Relaxed structures: Pmc21 ScAlN2(010) [wurtzite (10-10)] on P-6m2 GaSe(0001)

4 cells of ScAlN2(010) on 5 of GaSe(0001), with [100] along [1-100]; the film is strained by −2.0% and −4.8% in the plane and +3.5% along its normal. The learned potential PET-MAD placed the film on the substrate, for up to three pairs of terminations. DFT then relaxed up to 6 Å on each side of the interface, with the rest of the substrate held and the rest of the film rigid, and the same atoms of each slab alone.

The interface (32 Al, 40 Ga, 64 N, 32 Sc and 40 Se atoms), relaxed in r2SCAN+rVV10:
208
Lattice="0 6.5122 0 -9.3995 -3.2561 0 0 0 67.2" pbc="T T F"
Se -7.521 0.003 6.718
Se -3.761 0.003 6.718
Se -0.001 0.003 6.718
Se -5.641 3.259 6.718
Se -1.881 3.259 6.718
Ga -5.642 -1.083 7.88
Ga -7.522 2.173 7.88
Ga -3.762 2.173 7.88
Ga -0.002 2.173 7.88
Ga -1.882 5.429 7.88
Ga -9.398 -1.086 10.321
Ga -5.639 -1.086 10.321
Ga -7.519 2.171 10.321
Ga -3.759 2.171 10.321
Ga -1.879 5.427 10.321
Se -7.52 0 11.482
Se -3.76 0 11.482
Se 0 0 11.482
Se -5.64 3.256 11.482
Se -1.88 3.256 11.482
Se -7.52 -2.171 14.748
Se -5.64 1.085 14.748
Se -1.88 1.085 14.748
Se -3.76 4.341 14.748
Se 0 4.341 14.748
Ga -7.52 0 15.907
Ga -3.76 0 15.907
Ga 0 0 15.907
Ga -5.64 3.256 15.907
Ga -1.88 3.256 15.907
Ga -7.52 0 18.339
Ga -3.76 0 18.339
Ga 0 0 18.339
Ga -5.64 3.256 18.339
Ga -1.88 3.256 18.339
Se -7.52 -2.171 19.497
Se -5.64 1.085 19.497
Se -1.88 1.085 19.497
Se -3.76 4.341 19.497
Se 0 4.341 19.497
Se -7.52 0 22.764
Se -3.76 0 22.764
Se 0 0 22.764
Se -5.64 3.256 22.764
Se -1.88 3.256 22.764
Ga -5.64 -1.085 23.921
Ga -7.52 2.171 23.921
Ga -3.76 2.171 23.921
Ga 0 2.171 23.921
Ga -1.88 5.427 23.921
Ga -5.64 -1.085 26.352
Ga -7.52 2.171 26.352
Ga -3.76 2.171 26.352
Ga 0 2.171 26.352
Ga -1.88 5.427 26.352
Se -7.52 0 27.51
Se -3.76 0 27.51
Se 0 0 27.51
Se -5.64 3.256 27.51
Se -1.88 3.256 27.51
Se -7.52 -2.171 30.777
Se -5.64 1.085 30.777
Se -1.88 1.085 30.777
Se -3.76 4.341 30.777
Se 0 4.341 30.777
Ga -7.51 0.005 31.949
Ga -3.754 -0.009 31.917
Ga -5.65 3.26 31.943
Ga -0.004 6.503 31.914
Ga -1.883 3.269 31.958
Ga -3.725 0.033 34.338
Ga -0.012 0.053 34.331
Ga -7.491 -0.027 34.402
Ga -1.885 3.208 34.415
Ga -5.668 3.254 34.392
Se -9.379 1.098 35.523
Se -3.784 4.353 35.548
Se -7.561 -2.177 35.591
Se -5.585 1.081 35.561
Se -1.871 1.07 35.59
Sc -4.493 -0.564 38.218
Sc -9.185 -0.545 38.224
Sc -9.181 2.688 38.222
Sc -4.493 2.705 38.22
N -6.583 -0.557 38.294
N -1.878 -0.556 38.292
N -6.586 2.702 38.294
N -1.879 2.701 38.293
Al -6.907 -2.182 39.216
Al -6.896 1.073 39.214
Al -2.202 1.074 39.212
Al -2.204 4.329 39.211
N -8.831 -2.184 39.342
N -4.129 1.07 39.34
N -8.823 1.071 39.358
N -4.129 4.326 39.352
N -6.486 -2.168 41.037
N -6.481 1.087 41.037
N -1.787 1.087 41.035
N -1.786 4.344 41.036
Al -9.291 -2.189 41.151
Al -9.292 1.067 41.16
Al -4.587 1.067 41.151
Al -4.59 4.323 41.157
Sc -6.793 -0.577 42.236
Sc -2.094 -0.578 42.235
N -8.999 -0.547 42.191
N -4.298 -0.546 42.191
N -8.999 2.711 42.191
Sc -6.792 2.678 42.235
N -4.298 2.709 42.191
Sc -2.094 2.678 42.235
Sc -9.158 -1.574 44.18
N -6.629 -1.572 44.235
Sc -9.158 1.682 44.18
N -6.629 1.684 44.235
Sc -4.458 1.682 44.18
N -1.929 1.684 44.235
Sc -4.458 4.938 44.18
N -1.929 4.94 44.235
Al -6.923 0.052 45.225
Al -2.223 0.052 45.225
Al -6.923 3.308 45.225
Al -2.223 3.308 45.225
N -8.815 0.053 45.349
N -4.115 0.053 45.349
N -8.815 3.309 45.349
N -4.115 3.309 45.349
N -6.467 0.056 47.027
N -1.767 0.056 47.027
N -6.467 3.312 47.027
N -1.767 3.312 47.027
Al -9.273 -3.203 47.152
Al -9.273 0.054 47.152
Al -4.573 0.054 47.152
Al -4.573 3.31 47.152
N -8.981 -1.569 48.143
N -8.981 1.687 48.143
N -4.281 1.687 48.143
N -4.281 4.943 48.143
Sc -6.807 -1.573 48.197
Sc -6.807 1.684 48.197
Sc -2.108 1.683 48.197
Sc -2.108 4.94 48.197
Sc -9.158 -1.574 50.303
Sc -9.158 1.682 50.303
Sc -4.458 1.682 50.303
Sc -4.458 4.938 50.303
N -6.629 -1.572 50.358
N -6.629 1.684 50.358
N -1.929 1.684 50.358
N -1.929 4.94 50.358
Al -6.923 0.052 51.348
Al -2.223 0.052 51.348
Al -6.923 3.308 51.348
Al -2.223 3.308 51.348
N -8.815 0.053 51.472
N -4.115 0.053 51.472
N -8.815 3.309 51.472
N -4.115 3.309 51.472
N -6.467 0.056 53.15
N -1.767 0.056 53.15
N -6.467 3.312 53.15
N -1.767 3.312 53.15
Al -9.273 -3.203 53.275
Al -9.273 0.054 53.275
Al -4.573 0.054 53.275
Al -4.573 3.31 53.275
N -8.981 -1.569 54.266
Sc -6.807 -1.573 54.32
N -8.981 1.687 54.266
Sc -6.807 1.684 54.32
N -4.281 1.687 54.266
Sc -2.108 1.683 54.32
N -4.281 4.943 54.266
Sc -2.108 4.94 54.32
Sc -9.155 -1.574 56.418
Sc -9.155 1.682 56.418
Sc -4.455 1.683 56.418
Sc -4.455 4.939 56.418
N -6.635 -1.573 56.468
N -6.635 1.683 56.468
N -1.935 1.683 56.468
N -1.935 4.939 56.468
Al -6.928 0.055 57.443
Al -2.228 0.055 57.443
Al -6.928 3.311 57.443
Al -2.228 3.311 57.443
N -8.821 0.053 57.573
N -4.122 0.053 57.573
N -8.821 3.31 57.573
N -4.122 3.31 57.573
N -6.465 0.052 59.255
N -1.765 0.052 59.255
N -6.465 3.308 59.255
N -1.765 3.308 59.255
Al -9.222 0.052 59.417
Al -4.522 0.052 59.417
Al -9.222 3.309 59.417
Al -4.522 3.309 59.417
N -8.933 -1.576 60.346
N -8.933 1.68 60.346
N -4.233 1.68 60.346
N -4.233 4.936 60.346
Sc -6.8 -1.576 60.37
Sc -6.8 1.68 60.37
Sc -2.1 1.68 60.37
Sc -2.1 4.936 60.37

The strained slab of Pmc21 ScAlN2(010) [wurtzite (10-10)] alone (32 Al, 64 N and 32 Sc atoms), relaxed in r2SCAN+rVV10:
128
Lattice="0 6.5122 0 -9.3995 -3.2561 0 0 0 35.84" pbc="T T F"
Sc -9.181 -0.551 6.832
Sc -4.481 -0.551 6.832
Sc -9.181 2.705 6.832
Sc -4.482 2.705 6.832
N -6.575 -0.55 6.86
N -1.875 -0.55 6.86
N -6.575 2.706 6.859
N -1.875 2.706 6.859
Al -6.888 -2.178 7.78
Al -6.888 1.079 7.78
Al -2.189 1.079 7.78
Al -2.189 4.335 7.78
N -8.822 -2.18 7.939
N -8.822 1.076 7.939
N -4.122 1.076 7.939
N -4.122 4.332 7.939
N -6.477 -2.165 9.615
N -6.477 1.091 9.615
N -1.777 1.091 9.615
N -1.778 4.347 9.615
Al -9.286 -2.183 9.751
Al -9.286 1.073 9.751
Al -4.586 1.073 9.751
Al -4.586 4.329 9.751
N -8.988 -0.545 10.745
N -4.288 -0.545 10.745
N -8.988 2.711 10.745
N -4.289 2.711 10.745
Sc -6.805 -0.566 10.791
Sc -2.105 -0.566 10.79
Sc -6.805 2.69 10.79
Sc -2.105 2.69 10.79
Sc -9.16 -1.172 12.831
Sc -4.46 -1.172 12.831
Sc -9.16 2.084 12.831
Sc -4.46 2.084 12.831
N -6.631 -1.169 12.886
N -6.631 2.087 12.886
N -1.931 2.087 12.886
N -1.931 5.343 12.886
Al -6.925 0.454 13.876
Al -2.225 0.455 13.876
Al -6.925 3.711 13.876
Al -2.225 3.711 13.876
N -8.817 -2.801 14
N -8.817 0.455 14
N -4.117 0.455 14
N -4.117 3.711 14
N -6.468 0.458 15.678
N -1.769 0.458 15.678
N -6.468 3.714 15.678
N -1.769 3.714 15.678
Al -9.274 -2.8 15.802
Al -9.274 0.456 15.802
Al -4.574 0.456 15.802
Al -4.574 3.712 15.802
N -8.982 -1.167 16.794
Sc -6.809 -1.17 16.848
N -4.283 -1.167 16.794
N -8.982 2.089 16.794
Sc -6.809 2.086 16.848
N -4.283 2.089 16.794
Sc -2.109 2.086 16.848
Sc -2.109 5.342 16.848
Sc -9.16 -1.172 18.954
N -6.631 -1.169 19.008
Sc -4.46 -1.172 18.954
Sc -9.16 2.084 18.954
N -6.631 2.087 19.008
Sc -4.46 2.084 18.954
N -1.931 2.087 19.008
N -1.931 5.343 19.008
Al -6.925 0.454 19.999
Al -2.225 0.455 19.999
Al -6.925 3.711 19.999
Al -2.225 3.711 19.999
N -8.817 -2.801 20.122
N -8.817 0.455 20.122
N -4.117 0.455 20.122
N -4.117 3.711 20.122
N -6.468 0.458 21.801
N -1.769 0.458 21.801
N -6.468 3.714 21.801
N -1.769 3.714 21.801
Al -9.274 -2.8 21.925
Al -9.274 0.456 21.925
Al -4.574 0.456 21.925
Al -4.574 3.712 21.925
N -8.982 -1.167 22.916
N -4.283 -1.167 22.916
N -8.982 2.089 22.916
N -4.283 2.089 22.916
Sc -6.809 -1.17 22.971
Sc -6.809 2.086 22.971
Sc -2.109 2.086 22.971
Sc -2.109 5.342 22.971
Sc -9.156 -1.171 25.068
N -6.636 -1.171 25.118
Sc -4.456 -1.171 25.068
Sc -9.156 2.085 25.068
N -6.636 2.086 25.118
Sc -4.456 2.085 25.068
N -1.937 2.086 25.118
N -1.937 5.342 25.118
Al -6.93 0.457 26.094
Al -2.23 0.457 26.094
Al -6.93 3.713 26.094
Al -2.23 3.714 26.094
N -8.823 -2.8 26.224
N -8.823 0.456 26.224
N -4.123 0.456 26.224
N -4.123 3.712 26.224
N -6.466 0.454 27.906
N -1.767 0.454 27.906
N -6.466 3.71 27.906
N -1.767 3.71 27.906
Al -9.224 -2.801 28.067
Al -9.224 0.455 28.067
Al -4.524 0.455 28.067
Al -4.524 3.711 28.067
N -8.934 -1.174 28.997
Sc -6.801 -1.174 29.02
N -4.234 -1.174 28.997
N -8.934 2.082 28.997
Sc -6.801 2.082 29.02
N -4.234 2.082 28.997
Sc -2.101 2.082 29.02
Sc -2.101 5.338 29.02

The interface (32 Al, 40 Ga, 64 N, 32 Sc and 40 Se atoms), relaxed in r2SCAN+rVV10:
208
Lattice="0 6.5122 0 -9.3995 -3.2561 0 0 0 67.2" pbc="T T F"
Se -7.521 -2.167 6.72
Se -5.641 1.089 6.72
Se -1.881 1.089 6.72
Se -3.761 4.345 6.72
Se -0.001 4.345 6.72
Ga -7.522 0.003 7.882
Ga -3.762 0.003 7.882
Ga -0.002 0.003 7.882
Ga -5.642 3.259 7.882
Ga -1.882 3.259 7.882
Ga -9.399 -3.256 10.322
Ga -7.519 0 10.322
Ga -3.759 0 10.322
Ga -5.639 3.256 10.322
Ga -1.879 3.256 10.322
Se -7.52 -2.171 11.483
Se -5.64 1.085 11.483
Se -1.88 1.085 11.483
Se -3.76 4.341 11.483
Se 0 4.341 11.483
Se -7.52 0 14.75
Se -3.76 0 14.75
Se 0 0 14.75
Se -5.64 3.256 14.75
Se -1.88 3.256 14.75
Ga -5.64 -1.085 15.908
Ga -7.52 2.171 15.908
Ga -3.76 2.171 15.908
Ga 0 2.171 15.908
Ga -1.88 5.427 15.908
Ga -5.64 -1.085 18.339
Ga -7.52 2.171 18.339
Ga -3.76 2.171 18.339
Ga 0 2.171 18.339
Ga -1.88 5.427 18.339
Se -7.52 0 19.496
Se -3.76 0 19.496
Se 0 0 19.496
Se -5.64 3.256 19.496
Se -1.88 3.256 19.496
Se -7.52 -2.171 22.763
Se -5.64 1.085 22.763
Se -1.88 1.085 22.763
Se -3.76 4.341 22.763
Se 0 4.341 22.763
Ga -7.52 0 23.921
Ga -3.76 0 23.921
Ga 0 0 23.921
Ga -5.64 3.256 23.921
Ga -1.88 3.256 23.921
Ga -7.52 0 26.353
Ga -3.76 0 26.353
Ga 0 0 26.353
Ga -5.64 3.256 26.353
Ga -1.88 3.256 26.353
Se -7.52 -2.171 27.511
Se -5.64 1.085 27.511
Se -1.88 1.085 27.511
Se -3.76 4.341 27.511
Se 0 4.341 27.511
Se -7.52 0 30.778
Se -3.76 0 30.778
Se 0 0 30.778
Se -5.64 3.256 30.778
Se -1.88 3.256 30.778
Ga -5.632 -1.092 31.922
Ga -7.53 2.173 31.938
Ga -1.882 5.417 31.911
Ga -9.392 -1.078 31.952
Ga -3.765 2.184 31.957
Ga -5.604 -1.059 34.348
Ga -1.887 5.49 34.322
Ga -9.378 -1.119 34.406
Ga -3.774 2.128 34.412
Ga -7.553 2.183 34.381
Se -1.87 3.274 35.515
Se -7.47 0.003 35.551
Se -3.742 -0.011 35.587
Se -0.04 -0.005 35.593
Se -5.673 3.268 35.553
Sc -6.538 -1.629 38.204
Sc -6.535 1.634 38.205
Sc -1.835 1.645 38.21
Sc -1.833 4.875 38.206
N -8.631 -1.625 38.278
N -8.631 1.634 38.278
N -3.932 1.634 38.279
N -3.93 4.888 38.278
Al -8.943 0.006 39.197
Al -4.249 0.006 39.199
Al -8.954 3.262 39.199
Al -4.255 3.261 39.198
N -6.176 0.002 39.329
N -1.479 0.003 39.324
N -6.178 3.259 39.336
N -1.472 3.26 39.342
N -8.531 0.021 41.021
N -3.833 0.021 41.02
N -8.535 3.277 41.021
N -3.833 3.277 41.021
Al -6.637 0 41.138
Al -1.938 0 41.135
Al -6.64 3.256 41.141
Al -1.94 3.257 41.145
Sc -8.843 -1.644 42.219
N -6.347 -1.613 42.174
Sc -8.843 1.611 42.219
N -6.347 1.643 42.174
Sc -4.143 1.611 42.219
N -1.647 1.642 42.174
Sc -4.144 4.868 42.219
N -1.647 4.9 42.175
N -8.678 -2.628 44.222
N -8.678 0.628 44.222
Sc -6.507 0.626 44.167
N -3.978 0.628 44.222
Sc -1.808 0.626 44.167
Sc -6.507 3.882 44.167
N -3.978 3.884 44.222
Sc -1.808 3.882 44.167
Al -8.972 -1.004 45.212
Al -4.272 -1.004 45.212
Al -8.972 2.252 45.212
Al -4.272 2.252 45.212
N -6.164 -1.004 45.336
N -6.164 2.252 45.336
N -1.465 2.252 45.336
N -1.465 5.509 45.336
N -8.516 -1.001 47.014
N -3.816 -1.001 47.014
N -8.516 2.256 47.014
N -3.816 2.256 47.014
Al -6.622 -1.003 47.139
Al -6.622 2.254 47.139
Al -1.922 2.253 47.139
Al -1.922 5.51 47.139
N -6.33 0.631 48.13
N -1.63 0.631 48.13
N -6.33 3.887 48.13
N -1.63 3.887 48.13
Sc -8.856 -2.629 48.184
Sc -8.856 0.627 48.184
Sc -4.157 0.627 48.184
Sc -4.157 3.883 48.184
N -8.678 -2.628 50.345
N -8.678 0.628 50.345
Sc -6.507 0.626 50.29
N -3.978 0.628 50.345
Sc -1.808 0.626 50.29
Sc -6.507 3.882 50.29
N -3.978 3.884 50.345
Sc -1.808 3.882 50.29
Al -8.972 -1.004 51.335
Al -4.272 -1.004 51.335
Al -8.972 2.252 51.335
Al -4.272 2.252 51.335
N -6.164 -1.004 51.459
N -6.164 2.252 51.459
N -1.465 2.252 51.459
N -1.465 5.509 51.459
N -8.516 -1.001 53.137
N -3.816 -1.001 53.137
N -8.516 2.256 53.137
N -3.816 2.256 53.137
Al -6.622 -1.003 53.261
Al -6.622 2.254 53.261
Al -1.922 2.253 53.261
Al -1.922 5.51 53.261
Sc -8.856 -2.629 54.307
Sc -8.856 0.627 54.307
N -6.33 0.631 54.252
Sc -4.157 0.627 54.307
N -1.63 0.631 54.252
N -6.33 3.887 54.252
Sc -4.157 3.883 54.307
N -1.63 3.887 54.252
Sc -6.504 0.626 56.404
Sc -1.804 0.626 56.404
Sc -6.504 3.882 56.404
Sc -1.804 3.882 56.404
N -8.684 -2.629 56.454
N -8.684 0.627 56.454
N -3.984 0.627 56.454
N -3.984 3.883 56.454
Al -8.977 -1.001 57.43
Al -4.277 -1.001 57.43
Al -8.977 2.255 57.43
Al -4.277 2.255 57.43
N -6.17 -1.003 57.56
N -6.17 2.253 57.56
N -1.471 2.253 57.56
N -1.471 5.51 57.56
N -8.514 -1.004 59.242
N -3.814 -1.004 59.242
N -8.514 2.252 59.242
N -3.814 2.252 59.242
Al -6.571 -1.004 59.404
Al -6.571 2.252 59.404
Al -1.871 2.252 59.404
Al -1.871 5.509 59.404
N -6.282 0.624 60.333
N -1.582 0.624 60.333
N -6.282 3.88 60.333
N -1.582 3.88 60.333
Sc -8.848 -2.632 60.357
Sc -8.848 0.624 60.357
Sc -4.149 0.624 60.357
Sc -4.149 3.88 60.357
